Relaxed structures from a DFT study of Y on C's site in SiC (P63mc)

They can include metastable forms and reference structures, such as a clean host or a free molecule. Learned potentials proposed many of the starting structures, and made any amorphous part.

A periodic cell (C91Si92Y, charge +1), relaxed in r2SCAN:
184
Lattice="1.5389 7.9964 10.0772 10.7724 7.9964 0 -9.2335 10.6619 0" pbc="T T T"
Si -1.537 2.671 0.014
Si 1.532 2.684 0.012
Si -3.078 5.33 0.007
Si -0.003 5.33 0.017
Si 3.079 5.334 0.017
Si 6.145 5.328 0.004
Si -1.538 7.994 0.009
Si 1.533 7.994 0.015
Si 4.606 7.997 0.013
Si 7.67 7.983 0.006
Si -3.073 10.66 0.009
Si -0.001 10.662 0.012
Si 3.077 10.663 0.014
Si 6.159 10.659 0.011
Si -4.622 13.332 0.013
Si -1.547 13.324 0.006
Si 1.535 13.324 0.007
Si 4.631 13.318 0.013
Y 2.011 18.198 1.217
C 1.577 2.724 1.89
C -0.005 5.334 1.901
C 3.09 5.359 1.9
C -4.606 7.996 1.881
C -1.54 7.999 1.897
C 1.527 8 1.902
C 4.589 8.005 1.898
C 7.616 8.012 1.883
C -6.14 10.67 1.869
C -3.065 10.664 1.893
C 0.004 10.666 1.899
C 3.073 10.667 1.9
C 6.151 10.665 1.894
C 9.207 10.683 1.888
C -4.613 13.325 1.896
C -1.541 13.326 1.889
C 1.543 13.337 1.891
C 4.627 13.317 1.896
C 7.687 13.337 1.889
C -3.075 15.995 1.886
C 0.008 15.992 1.876
C 3.105 15.959 1.867
Si -1.553 4.442 2.516
Si 1.553 4.463 2.518
Si -3.078 7.107 2.515
Si -0.006 7.109 2.522
Si 3.067 7.123 2.523
Si 6.122 7.112 2.517
Si -4.595 9.769 2.523
Si -1.534 9.777 2.521
Si 1.538 9.775 2.522
Si 4.615 9.779 2.519
Si 7.686 9.778 2.521
Si 10.781 9.804 2.541
Si -3.073 12.438 2.522
Si 0 12.448 2.516
Si 3.082 12.445 2.52
Si 6.159 12.434 2.524
Si -6.163 12.456 2.532
Si -4.612 15.106 2.514
Si -1.53 15.108 2.512
Si 1.537 15.107 2.535
Si 4.643 15.087 2.526
Si -0.123 17.792 2.611
Si 3.6 17.475 2.893
C 1.543 4.44 4.411
C -0.005 7.105 4.43
C 3.07 7.112 4.434
C -4.604 9.777 4.428
C -1.536 9.774 4.414
C 1.538 9.775 4.431
C 4.617 9.776 4.413
C 7.695 9.765 4.42
C -6.155 12.427 4.43
C -3.072 12.437 4.417
C 3.077 12.449 4.411
C 6.154 12.431 4.419
C 9.219 12.429 4.405
C 0.004 12.452 4.407
C -4.603 15.099 4.404
C -1.527 15.104 4.408
C 1.548 15.116 4.431
C 4.62 15.088 4.431
C 7.684 15.098 4.407
C -3.08 17.765 4.409
C -0.028 17.759 4.489
C 1.54 20.449 4.454
C 3.122 17.74 4.611
Si -0.016 5.307 5.006
Si -1.561 7.992 5.011
Si 1.528 7.999 5.021
Si 4.628 7.997 5.014
Si -3.069 10.667 5.046
Si -0.006 10.682 5.014
Si 3.084 10.679 5.016
Si 6.161 10.658 5.038
Si 9.232 10.657 5.047
Si -4.61 13.323 5.036
Si -1.538 13.333 5.036
Si 1.54 13.333 5.043
Si 4.622 13.317 5.05
Si 7.688 13.321 5.036
Si -6.142 15.977 5.006
Si -3.066 15.989 5.029
Si 6.154 15.99 5.046
Si 1.53 18.665 5.048
Si 3.073 21.321 5.047
Si 3.09 15.949 5.13
Si -0.004 15.99 5.066
Si -1.552 18.657 5.065
Si 4.659 18.671 5.127
C -3.075 10.665 6.936
C -0.012 10.701 6.896
C 3.084 10.696 6.9
C 6.153 10.661 6.93
C -4.606 13.323 6.927
C -1.537 13.336 6.927
C 1.539 13.326 6.934
C 4.615 13.329 6.939
C 7.686 13.325 6.926
C 10.74 13.297 6.887
C -6.126 15.966 6.886
C -3.069 15.991 6.919
C 0.002 15.984 6.949
C 6.141 15.993 6.933
C 9.187 15.981 6.892
C -4.589 18.652 6.899
C -1.543 18.659 6.949
C 1.54 18.656 6.948
C -0.014 21.317 6.938
C 3.083 21.321 6.937
C 1.525 8.002 7.015
C 3.074 15.97 6.99
C 4.635 18.668 6.987
Si -7.699 16.73 7.449
Si -0.157 8.97 7.471
Si 3.195 8.959 7.479
Si 9.217 14.207 7.546
Si -4.6 16.874 7.533
Si 7.69 11.549 7.566
Si -1.554 11.574 7.565
Si 1.537 11.56 7.56
Si 4.63 11.566 7.566
Si -3.074 14.219 7.559
Si 0.001 14.214 7.574
Si 3.076 14.2 7.595
Si 6.151 14.218 7.566
Si -1.534 16.88 7.565
Si 1.533 16.881 7.582
Si 4.612 16.879 7.588
Si 7.663 16.885 7.563
Si 0.002 19.542 7.57
Si 3.075 19.546 7.577
Si -3.06 19.554 7.565
Si 6.17 19.553 7.586
Si 1.528 22.186 7.553
Si 4.629 22.186 7.55
Si 1.479 8.016 8.973
C 3.073 24.815 9.311
C 3.09 8.901 9.366
C 9.228 14.213 9.441
C -4.602 16.871 9.426
C 10.71 16.902 9.38
C 1.535 22.206 9.448
C 4.623 22.189 9.447
C -1.538 11.549 9.455
C 1.534 11.545 9.453
C 4.615 11.551 9.457
C -3.076 14.214 9.452
C 0 14.212 9.465
C 3.075 14.207 9.479
C 6.152 14.219 9.457
C -1.536 16.882 9.458
C 1.536 16.882 9.472
C 4.61 16.881 9.473
C 7.684 16.879 9.454
C -0.001 19.546 9.462
C 3.076 19.548 9.468
C 6.162 19.546 9.47
C -3.08 19.551 9.46
C -1.545 22.212 9.458
Si -4.598 18.641 10.045
Si 4.66 23.946 10.023
Si -3.061 15.984 10.076
Si 1.515 23.975 10.058

A periodic cell (C47Si48Y, charge +1), relaxed in r2SCAN:
96
Lattice="0 0 10.0772 9.2335 5.3309 0 0 10.6619 0" pbc="T T T"
C 1.549 7.896 1.837
C 7.61 8.059 1.837
C 1.576 2.736 1.893
C 4.623 2.67 1.878
C 3.096 5.303 1.867
C 6.132 5.323 1.878
C 4.64 7.975 1.868
C 3.163 10.661 1.893
C 6.141 10.694 1.867
C 9.228 10.694 1.869
C 7.675 13.31 1.878
Y 0.772 11.101 2.14
Si 4.625 4.432 2.513
Si 7.685 4.437 2.542
Si 1.553 4.515 2.524
Si 3.124 7.026 2.493
Si 6.158 7.074 2.511
Si 4.689 9.751 2.525
Si 7.648 9.855 2.494
Si 6.149 12.452 2.513
Si 9.205 12.459 2.512
Si 3.14 1.813 2.562
Si 9.156 7.979 2.782
Si 2.263 9.27 2.786
C 3.069 1.772 4.436
C 1.522 4.444 4.422
C 4.589 4.428 4.404
C 3.067 7.084 4.398
C 6.144 7.087 4.406
C 9.223 7.129 4.407
C 1.552 9.754 4.409
C 4.61 9.758 4.422
C 7.668 9.776 4.398
C 6.129 12.423 4.404
C 9.209 12.439 4.407
C 7.613 4.395 4.468
Si 4.616 2.666 5.05
Si 3.072 5.311 5.047
Si 6.118 5.302 5.045
Si 9.162 5.289 4.993
Si 4.609 7.975 5.038
Si 6.135 10.667 5.048
Si 9.211 10.665 5.038
Si 7.65 13.31 5.046
Si 1.549 2.671 5.081
Si 1.517 7.944 5.059
Si 7.639 8.004 5.059
Si 3.088 10.669 5.082
C 1.522 2.656 6.945
C 4.6 2.657 6.929
C 3.059 5.314 6.925
C 6.114 5.319 6.915
C 9.215 5.321 6.887
C 1.532 7.975 6.915
C 4.598 7.982 6.92
C 7.672 8.003 6.915
C 3.061 10.652 6.945
C 6.132 10.656 6.925
C 9.211 10.653 6.92
C 7.662 13.298 6.916
Si 7.647 6.216 7.503
Si 9.206 14.177 7.503
Si 1.513 0.874 7.561
Si 3.068 3.544 7.563
Si 6.141 3.546 7.555
Si 1.522 6.197 7.551
Si 4.596 6.207 7.558
Si 3.065 8.869 7.552
Si 6.128 8.883 7.551
Si 9.213 8.882 7.552
Si 4.603 11.548 7.563
Si 7.673 11.539 7.558
C 6.141 3.546 9.448
C 1.526 6.2 9.436
C 4.589 6.209 9.445
C 7.611 6.237 9.365
C 3.064 8.871 9.446
C 6.13 8.885 9.435
C 9.213 8.881 9.447
C 7.671 11.533 9.445
C 9.206 14.137 9.365
C 1.507 0.871 9.471
C 3.066 3.543 9.451
C 4.601 11.548 9.451
Si 9.084 5.247 9.901
Si 1.519 7.978 10.034
Si 7.666 7.991 10.034
Si 1.52 2.674 10.052
Si 4.606 2.66 10.07
Si 3.063 5.32 10.06
Si 6.126 5.324 10.071
Si 4.609 7.978 10.062
Si 3.076 10.643 10.052
Si 6.139 10.656 10.061
Si 9.213 10.666 10.062
Si 7.673 13.306 10.071

A periodic cell (C47Si48Y, charge +5), relaxed in HSE06:
96
Lattice="0 0 10.0772 9.2335 5.3309 0 0 10.6619 0" pbc="T T T"
Si 1.549 2.691 0.01
Si 0.014 5.335 0.014
Si 1.556 8.025 0
Si 4.628 8.006 0.013
Si 7.728 7.997 -0.001
Si 3.105 10.658 0.01
Y 8.532 4.927 1.297
C 1.607 2.706 1.903
C 4.645 2.681 1.893
C 6.14 5.292 1.903
C 0.004 5.352 1.899
C 3.028 5.403 1.876
C 7.769 7.871 1.9
C 4.637 7.989 1.899
C 1.468 8.124 1.901
C 6.191 10.581 1.875
C 3.146 10.701 1.903
C 7.653 13.333 1.903
Si 3.12 1.802 2.548
Si 1.54 4.486 2.533
Si 4.489 4.471 2.491
Si 3.072 7.17 2.534
Si 7.747 9.735 2.534
Si 4.654 9.753 2.533
Si 6.116 12.313 2.491
Si 6.163 7.092 2.563
Si 9.223 12.453 2.564
Si 0.16 1.868 2.669
Si 1.699 9.866 2.67
Si 6.858 3.959 3.012
C 3.103 1.792 4.431
C 4.667 4.444 4.387
C 1.569 4.463 4.415
C 0.023 7.12 4.441
C 3.1 7.131 4.413
C 6.177 7.122 4.441
C 4.65 9.79 4.415
C 7.726 9.78 4.413
C 6.182 12.481 4.387
C 0.039 1.805 4.512
C 7.692 4.441 4.53
C 1.582 9.794 4.512
Si 3.092 5.361 5.038
Si 6.189 10.658 5.038
Si 0.039 0.022 5.057
Si 1.594 2.71 5.067
Si 4.628 2.672 5.054
Si 0.03 5.331 5.055
Si 6.129 5.393 5.112
Si 1.573 7.991 5.059
Si 4.632 8.022 5.054
Si 7.707 8.028 5.059
Si 3.145 10.687 5.067
Si 7.735 13.273 5.113
C 1.577 2.72 6.932
C 4.633 2.674 6.931
C 0.02 5.332 6.937
C 3.096 5.345 6.923
C 1.574 7.986 6.934
C 4.628 8.013 6.937
C 7.703 8.031 6.933
C 3.145 10.667 6.932
C 6.177 10.67 6.923
C 6.124 5.335 6.956
C 7.683 13.297 6.956
C 0.017 0.009 7.051
Si 1.718 0.992 7.49
Si 7.581 6.299 7.501
Si 0.013 8.745 7.501
Si 6.149 3.55 7.558
Si 0.022 3.57 7.575
Si 3.115 3.588 7.574
Si 1.555 6.211 7.569
Si 4.591 6.252 7.569
Si 3.103 8.895 7.575
Si 6.157 8.902 7.569
Si 7.71 11.511 7.57
Si 4.666 11.564 7.574
Si 0.073 0.042 8.969
C 1.589 0.918 9.422
C 6.142 3.546 9.446
C 7.688 6.198 9.424
C 9.211 14.22 9.425
C 0.016 3.556 9.468
C 3.086 3.571 9.467
C 1.531 6.249 9.465
C 4.596 6.238 9.46
C 3.087 8.898 9.468
C 6.178 8.862 9.465
C 4.636 11.548 9.467
C 7.7 11.523 9.46
Si 6.071 5.306 10.023
Si 7.63 13.267 10.023
Si 4.603 2.658 10.074
Si 3.054 5.352 10.071
Si 6.162 10.63 10.071

A periodic cell (C47Si48Y, charge +4, net moment 1 μB), relaxed in HSE06:
96
Lattice="0 0 10.0772 9.2335 5.3309 0 0 10.6619 0" pbc="T T T"
Si 1.55 2.692 0.012
Si 4.605 2.659 0.008
Si 0.015 5.337 0.019
Si 3.06 5.349 0.009
Si 4.629 8.007 0.018
Si 6.163 10.637 0.008
Si 3.106 10.659 0.012
Y 8.568 15.607 1.246
C 1.602 2.706 1.904
C 4.632 2.675 1.889
C 6.151 5.317 1.881
C 0.01 5.351 1.902
C 3.046 5.391 1.887
C 7.771 7.885 1.9
C 4.639 7.996 1.901
C 1.481 8.119 1.901
C 6.19 10.603 1.887
C 3.143 10.697 1.904
C 7.68 13.329 1.881
Si 3.121 1.803 2.542
Si 1.549 4.487 2.536
Si 4.537 4.458 2.514
Si 3.08 7.16 2.535
Si 7.741 9.747 2.535
Si 4.66 9.761 2.536
Si 6.129 12.362 2.515
Si 6.169 7.097 2.554
Si 9.23 12.455 2.555
Si 0.155 1.871 2.671
Si 1.7 9.859 2.673
Si 6.968 4.023 2.959
C 3.098 1.789 4.429
C 1.553 4.461 4.419
C 4.62 4.455 4.413
C 0.011 7.121 4.437
C 3.09 7.126 4.416
C 6.172 7.111 4.436
C 4.64 9.777 4.419
C 7.716 9.775 4.416
C 6.168 12.435 4.413
C 0.035 1.802 4.511
C 1.577 9.791 4.513
C 7.685 4.437 4.566
Si 4.631 2.673 5.049
Si 3.079 5.353 5.048
Si 6.176 10.651 5.048
Si 0.03 0.017 5.058
Si 1.589 2.708 5.064
Si 0.017 5.332 5.051
Si 6.111 5.368 5.107
Si 1.564 7.986 5.054
Si 4.626 8.01 5.051
Si 7.699 8.023 5.054
Si 3.14 10.684 5.064
Si 7.704 13.269 5.107
C 1.575 2.72 6.931
C 4.629 2.672 6.934
C 0.015 5.332 6.938
C 3.084 5.347 6.935
C 1.572 7.982 6.929
C 4.625 8.009 6.937
C 7.699 8.031 6.929
C 3.143 10.665 6.931
C 6.173 10.659 6.935
C 0.017 0.01 7.044
C 6.116 5.335 6.956
C 7.678 13.29 6.957
Si 1.719 0.992 7.488
Si 7.576 6.298 7.491
Si 0.009 8.742 7.491
Si 6.148 3.549 7.561
Si 0.018 3.569 7.573
Si 3.113 3.589 7.578
Si 1.55 6.209 7.576
Si 4.586 6.248 7.574
Si 3.1 8.892 7.573
Si 6.153 8.899 7.575
Si 7.705 11.509 7.574
Si 4.665 11.563 7.578
Si 0.072 0.041 8.953
C 1.59 0.918 9.419
C 6.146 3.548 9.448
C 7.689 6.209 9.398
C 9.222 14.215 9.398
C 0.017 3.558 9.466
C 3.087 3.571 9.469
C 1.533 6.248 9.471
C 4.598 6.24 9.463
C 3.089 8.898 9.466
C 6.178 8.865 9.47
C 4.636 11.549 9.469
C 7.703 11.523 9.464
Si 6.081 5.314 10.024
Si 7.643 13.271 10.024
Si 1.558 8.024 10.076
Si 7.728 7.999 10.075

A periodic cell (C47Si48Y, charge +3), relaxed in HSE06:
96
Lattice="0 0 10.0772 9.2335 5.3309 0 0 10.6619 0" pbc="T T T"
Si 1.54 2.684 0.018
Si 4.606 2.659 0.017
Si 0.009 5.338 0.024
Si 3.065 5.343 0.022
Si 4.627 8.001 0.023
Si 6.159 10.644 0.022
Si 3.094 10.654 0.018
Y 8.727 5.038 1.084
C 1.597 2.704 1.911
C 4.639 2.678 1.897
C 6.168 5.315 1.9
C 0.019 5.35 1.905
C 3.069 5.378 1.898
C 7.772 7.89 1.895
C 4.643 8.003 1.905
C 1.486 8.118 1.897
C 6.189 10.629 1.898
C 3.137 10.694 1.911
C 7.686 13.344 1.9
Si 3.124 1.805 2.541
Si 1.558 4.483 2.539
Si 4.595 4.454 2.523
Si 3.084 7.155 2.53
Si 4.66 9.77 2.539
Si 7.739 9.753 2.53
Si 6.154 12.414 2.523
Si 6.173 7.091 2.55
Si 9.227 12.462 2.551
Si 0.151 1.836 2.676
Si 1.665 9.873 2.68
Si 7.409 14.937 2.901
C 3.087 1.782 4.432
C 4.602 4.445 4.417
C 1.542 4.455 4.424
C 3.082 7.118 4.413
C 6.164 7.098 4.438
C 4.629 9.769 4.424
C 7.706 9.772 4.413
C 6.15 12.425 4.417
C 9.228 12.451 4.439
C 0.021 1.789 4.516
C 1.56 9.786 4.519
C 7.638 4.41 4.674
Si 4.623 2.669 5.049
Si 3.073 5.342 5.046
Si 1.555 7.979 5.047
Si 7.688 8.019 5.047
Si 6.163 10.652 5.046
Si 0.002 0.001 5.076
Si 1.576 2.699 5.063
Si 0.005 5.331 5.051
Si 6.084 5.341 5.108
Si 4.62 8.001 5.051
Si 3.126 10.677 5.064
Si 7.668 13.259 5.108
C 1.567 2.714 6.933
C 4.621 2.668 6.938
C 0.005 5.328 6.941
C 3.078 5.341 6.939
C 1.572 7.97 6.919
C 4.617 8.002 6.941
C 7.688 8.037 6.918
C 3.134 10.661 6.933
C 6.164 10.657 6.939
C 0.01 0.006 7.03
C 6.092 5.332 6.958
C 7.663 13.271 6.958
Si 1.714 0.989 7.494
Si 7.546 6.306 7.474
Si 0.001 8.712 7.475
Si 6.143 3.546 7.569
Si 0.009 3.565 7.572
Si 3.107 3.584 7.582
Si 1.545 6.201 7.576
Si 4.58 6.242 7.589
Si 3.093 8.886 7.572
Si 6.144 8.899 7.576
Si 7.696 11.506 7.59
Si 4.657 11.56 7.582
Si 0.046 0.027 8.894
C 7.663 6.232 9.344
C 9.228 14.182 9.344
C 1.566 0.904 9.422
C 6.141 3.545 9.452
C 0.012 3.559 9.465
C 3.08 3.563 9.474
C 1.536 6.237 9.473
C 4.6 6.231 9.478
C 3.088 8.892 9.465
C 6.169 8.874 9.472
C 4.625 11.547 9.474
C 7.697 11.529 9.478
Si 6.102 5.31 10.049
Si 7.65 13.29 10.049
Si 1.554 8.016 10.067
Si 7.719 8 10.066

A periodic cell (C47Si48Y, charge +2, net moment 1 μB), relaxed in HSE06:
96
Lattice="0 0 10.0772 9.2335 5.3309 0 0 10.6619 0" pbc="T T T"
Si 1.541 2.683 0.025
Si 4.608 2.66 0.02
Si 0.013 5.336 0.027
Si 3.073 5.338 0.026
Si 1.561 8.002 0.003
Si 4.628 8.005 0.027
Si 7.71 8.014 0.002
Si 3.094 10.654 0.025
Si 6.159 10.654 0.026
Y 8.734 5.049 1.111
C 1.586 2.707 1.911
C 4.634 2.675 1.901
C 0.016 5.345 1.907
C 6.175 5.32 1.908
C 3.086 5.358 1.901
C 1.533 8.027 1.901
C 4.637 8.002 1.906
C 7.72 7.973 1.9
C 3.136 10.681 1.911
C 6.182 10.653 1.901
C 7.696 13.349 1.908
Si 3.105 1.792 2.535
Si 4.603 4.448 2.522
Si 1.56 4.472 2.533
Si 0.009 7.12 2.547
Si 3.088 7.128 2.526
Si 6.171 7.109 2.547
Si 4.652 9.776 2.533
Si 7.718 9.771 2.525
Si 6.154 12.423 2.522
Si 0.085 1.832 2.63
Si 1.626 9.818 2.628
Si 7.41 14.939 2.922
C 3.083 1.78 4.429
C 4.603 4.442 4.419
C 1.541 4.456 4.423
C 3.087 7.11 4.415
C 6.164 7.099 4.439
C 4.63 9.768 4.423
C 7.702 9.78 4.415
C 6.149 12.427 4.419
C 9.23 12.45 4.439
C 0.013 1.796 4.505
C 1.561 9.775 4.504
C 7.634 4.408 4.693
Si 0.008 0.004 5.05
Si 1.563 2.695 5.05
Si 4.618 2.666 5.047
Si 0.004 5.332 5.048
Si 3.074 5.339 5.046
Si 1.56 7.981 5.042
Si 4.62 7.999 5.048
Si 7.693 8.022 5.042
Si 3.115 10.667 5.049
Si 6.161 10.654 5.046
Si 6.083 5.344 5.112
Si 7.67 13.258 5.112
C 1.566 2.716 6.926
C 4.623 2.669 6.938
C 0.005 5.328 6.94
C 3.081 5.339 6.939
C 1.574 7.966 6.916
C 4.617 8.002 6.94
C 7.687 8.042 6.916
C 3.136 10.66 6.925
C 6.164 10.66 6.939
C 0.015 0.008 7.034
C 6.096 5.335 6.963
C 7.669 13.273 6.964
Si 1.713 0.988 7.489
Si 7.558 6.309 7.478
Si 0.009 8.721 7.479
Si 6.146 3.548 7.574
Si 0.009 3.564 7.572
Si 3.106 3.581 7.582
Si 1.547 6.2 7.577
Si 4.582 6.242 7.594
Si 3.092 8.887 7.573
Si 6.143 8.902 7.577
Si 7.698 11.509 7.595
Si 4.655 11.56 7.582
Si 0.053 0.031 8.914
C 7.667 6.243 9.348
C 0.007 8.85 9.35
C 1.581 0.913 9.412
C 6.146 3.549 9.458
C 0.011 3.559 9.465
C 3.083 3.562 9.472
C 1.542 6.228 9.469
C 4.607 6.232 9.482
C 3.088 8.891 9.466
C 6.165 8.884 9.469
C 4.626 11.55 9.472
C 7.701 11.536 9.483
Si 6.117 5.317 10.059
Si 7.663 13.302 10.06

A periodic cell (C47Si48Y, charge +1), relaxed in HSE06:
96
Lattice="0 0 10.0772 9.2335 5.3309 0 0 10.6619 0" pbc="T T T"
Si 1.526 2.688 0.024
Si 4.601 2.682 0.02
Si 3.074 5.335 0.024
Si 6.132 5.332 0.021
Si 4.627 8.006 0.014
Si 7.702 8.012 0.025
Si 6.151 10.669 0.022
Si 9.22 10.671 0.021
Y 0.351 10.207 1.135
C 1.568 2.744 1.903
C 4.609 2.69 1.898
C 3.056 5.366 1.895
C 6.07 5.37 1.902
C 1.55 8.028 1.898
C 4.611 8.036 1.894
C 7.674 8.043 1.9
C 3.052 10.678 1.904
C 6.149 10.698 1.896
C 9.22 10.698 1.899
C 7.703 13.376 1.882
Si 0.013 1.787 2.523
Si 3.063 1.812 2.531
Si 1.532 4.485 2.52
Si 4.571 4.467 2.522
Si 3.089 7.124 2.509
Si 6.147 7.14 2.519
Si 4.626 9.804 2.512
Si 7.683 9.803 2.519
Si 6.156 12.477 2.506
Si 9.226 12.47 2.532
Si 7.571 4.501 2.651
Si 1.807 9.656 2.912
C 3.073 1.78 4.429
C 4.599 4.447 4.415
C 1.533 4.467 4.413
C 0.002 7.133 4.427
C 3.092 7.106 4.408
C 6.156 7.119 4.417
C 4.629 9.786 4.412
C 7.695 9.796 4.412
C 6.147 12.448 4.399
C 0.001 1.799 4.458
C 7.655 4.446 4.527
C 1.603 9.75 4.69
Si 1.536 2.697 5.022
Si 4.616 2.677 5.035
Si 3.074 5.336 5.039
Si 6.112 5.346 5.047
Si 9.226 5.349 5.021
Si 4.622 8.008 5.034
Si 7.693 8.024 5.018
Si 6.162 10.678 5.033
Si 9.231 10.675 5.036
Si 7.667 13.32 5.035
Si 1.571 7.939 5.094
Si 3.149 10.689 5.108
C 1.549 2.717 6.907
C 4.617 2.678 6.93
C 3.07 5.338 6.932
C 6.094 5.341 6.922
C 1.57 7.948 6.944
C 4.612 8.01 6.926
C 7.674 8.05 6.906
C 6.151 10.677 6.929
C 9.227 10.666 6.931
C 7.656 13.299 6.905
C 9.219 5.35 7.031
C 3.133 10.681 6.963
Si 1.668 0.987 7.492
Si 7.529 6.323 7.482
Si 9.227 14.06 7.45
Si 3.092 3.579 7.57
Si 6.142 3.565 7.562
Si 1.537 6.187 7.584
Si 4.579 6.241 7.578
Si 3.089 8.89 7.565
Si 6.136 8.916 7.569
Si 9.229 8.9 7.566
Si 7.686 11.535 7.569
Si 4.65 11.581 7.594
Si 9.181 5.355 8.927
C 9.227 14.152 9.299
C 1.545 0.915 9.379
C 7.646 6.245 9.399
C 3.089 8.887 9.449
C 3.071 3.564 9.459
C 6.145 3.566 9.453
C 1.534 6.208 9.47
C 4.605 6.232 9.466
C 6.159 8.897 9.459
C 9.229 8.894 9.459
C 4.613 11.566 9.482
C 7.685 11.555 9.459
Si 1.574 7.974 10.049
Si 3.08 10.655 10.072
Si 7.668 13.327 10.058

A periodic cell (C47Si48Y, net moment 1 μB), relaxed in HSE06:
96
Lattice="0 0 10.0772 9.2335 5.3309 0 0 10.6619 0" pbc="T T T"
C 6.078 5.361 1.827
C 3.137 10.688 1.833
C 1.538 2.681 1.878
C 3.046 5.313 1.87
C 1.573 7.911 1.886
C 4.663 7.971 1.859
C 7.692 8.014 1.875
C 9.23 10.638 1.875
C 6.18 10.657 1.869
C 4.565 13.289 1.853
C 7.676 13.255 1.883
Y 0.012 9.749 2.115
Si 3.039 1.769 2.498
Si 1.529 4.43 2.509
Si 4.548 4.412 2.494
Si 0.002 7.022 2.548
Si 3.139 7.053 2.524
Si 6.189 7.101 2.496
Si 9.227 7.097 2.536
Si 4.696 9.755 2.493
Si 7.695 9.762 2.508
Si 6.096 12.414 2.526
Si 6.872 4.03 2.808
Si 2.372 9.346 2.817
C 3.065 1.79 4.4
C 7.685 4.441 4.414
C 1.536 4.468 4.401
C 4.594 4.46 4.403
C 0 7.113 4.431
C 3.086 7.108 4.423
C 6.169 7.119 4.398
C 1.552 9.771 4.414
C 4.637 9.789 4.402
C 7.692 9.799 4.4
C 6.149 12.438 4.426
C 0 1.865 4.462
Si 0.001 0.075 4.992
Si 1.536 2.707 5.036
Si 4.608 2.68 5.029
Si -0.001 5.328 5.042
Si 3.065 5.338 5.048
Si 4.63 8.008 5.028
Si 7.699 8.037 5.035
Si 6.167 10.671 5.048
Si 6.126 5.361 5.051
Si 1.541 7.981 5.079
Si 3.109 10.696 5.053
Si 7.693 13.315 5.078
C 0.001 0.015 6.888
C 1.549 2.701 6.91
C 4.614 2.681 6.917
C -0.001 5.343 6.927
C 3.069 5.346 6.929
C 6.139 5.341 6.913
C 1.538 8.008 6.947
C 4.621 8.012 6.916
C 7.685 8.032 6.908
C 3.094 10.672 6.913
C 6.162 10.677 6.929
C 7.698 13.339 6.947
Si 1.56 0.926 7.499
Si 4.606 6.238 7.55
Si 7.675 6.256 7.498
Si 4.629 11.569 7.55
Si 0.001 3.564 7.55
Si 3.079 3.573 7.557
Si 6.149 3.567 7.553
Si 1.535 6.226 7.564
Si 0.002 8.911 7.567
Si 3.087 8.897 7.553
Si 6.156 8.903 7.557
Si 7.699 11.557 7.564
C 1.596 0.95 9.357
C 0.001 3.565 9.444
C 3.081 3.579 9.441
C 6.151 3.564 9.447
C 4.606 6.234 9.432
C 7.639 6.281 9.356
C 3.086 8.896 9.446
C 6.155 8.911 9.441
C 4.627 11.562 9.431
C 7.701 11.561 9.45
C 1.534 6.229 9.45
C 0.005 8.922 9.471
Si -0.001 0.17 9.898
Si 6.15 5.351 10.039
Si 3.08 10.681 10.039
Si 1.549 2.688 10.071
Si 4.598 2.668 10.063
Si 3.077 5.342 10.069
Si 1.554 7.999 10.058
Si 4.635 8.001 10.063
Si 7.685 8.019 10.07
Si 6.156 10.675 10.068
Si 9.232 10.666 10.069
Si 7.684 13.333 10.058

A periodic cell (C47Si48Y, charge -1), relaxed in HSE06:
96
Lattice="0 0 10.0772 9.2335 5.3309 0 0 10.6619 0" pbc="T T T"
Si 3.081 5.346 0.01
Si 6.15 10.676 0.008
C 6.112 5.36 1.819
C 4.695 7.958 1.839
C 3.104 10.698 1.82
C 4.547 13.285 1.843
C 1.533 2.691 1.878
C 3.062 5.327 1.885
C 1.552 7.91 1.872
C 7.698 8.017 1.875
C 9.229 10.634 1.877
C 6.157 10.657 1.881
C 7.689 13.249 1.872
Y 0.012 9.751 2.074
Si 3.031 1.766 2.487
Si 1.542 4.443 2.506
Si 4.576 4.4 2.503
Si 0.001 7.022 2.539
Si 3.147 7.104 2.536
Si 6.2 7.094 2.484
Si 9.231 7.093 2.53
Si 4.646 9.728 2.506
Si 7.679 9.769 2.504
Si 6.088 12.437 2.536
Si 6.857 4.001 2.825
Si 2.389 9.323 2.834
C 3.064 1.786 4.396
C 7.689 4.442 4.424
C 1.535 4.468 4.401
C 4.586 4.457 4.414
C 0 7.114 4.428
C 3.085 7.096 4.439
C 6.169 7.114 4.395
C 1.544 9.774 4.423
C 4.648 9.79 4.417
C 7.693 9.798 4.4
C 6.148 12.429 4.437
C 0 1.862 4.459
Si -0.001 0.07 4.988
Si 1.536 2.705 5.029
Si 4.607 2.677 5.027
Si -0.001 5.329 5.037
Si 6.127 5.354 5.048
Si 4.628 8.008 5.026
Si 7.698 8.035 5.028
Si 3.109 10.688 5.048
Si 3.065 5.334 5.055
Si 1.544 7.982 5.077
Si 6.168 10.668 5.055
Si 7.689 13.316 5.077
C 0.001 0.018 6.888
C 1.55 2.704 6.904
C 4.613 2.68 6.918
C 0 5.343 6.926
C 3.069 5.344 6.936
C 6.138 5.341 6.913
C 1.538 8.007 6.949
C 4.623 8.012 6.918
C 7.686 8.034 6.903
C 3.095 10.672 6.912
C 6.167 10.677 6.936
C 7.699 13.338 6.95
Si 1.562 0.928 7.491
Si 0.001 3.565 7.547
Si 7.675 6.258 7.491
Si 3.079 3.574 7.56
Si 6.15 3.566 7.554
Si 1.536 6.225 7.569
Si 4.606 6.237 7.553
Si 0.003 8.914 7.567
Si 3.087 8.898 7.554
Si 6.158 8.905 7.559
Si 4.63 11.567 7.552
Si 7.7 11.557 7.57
C 1.597 0.959 9.344
C 7.638 6.288 9.345
C 0.001 3.566 9.441
C 3.08 3.584 9.442
C 6.151 3.563 9.446
C 4.609 6.232 9.431
C 3.086 8.896 9.446
C 6.157 8.914 9.439
C 4.626 11.562 9.429
C 1.534 6.228 9.452
C 0.004 8.927 9.466
C 7.7 11.559 9.453
Si 0 0.183 9.881
Si 6.156 5.352 10.041
Si 3.076 10.686 10.042
Si 1.55 2.692 10.073
Si 4.593 2.667 10.066
Si 1.553 7.999 10.061
Si 4.642 7.999 10.064
Si 7.684 8.022 10.071
Si 9.232 10.668 10.074
Si 7.685 13.331 10.061
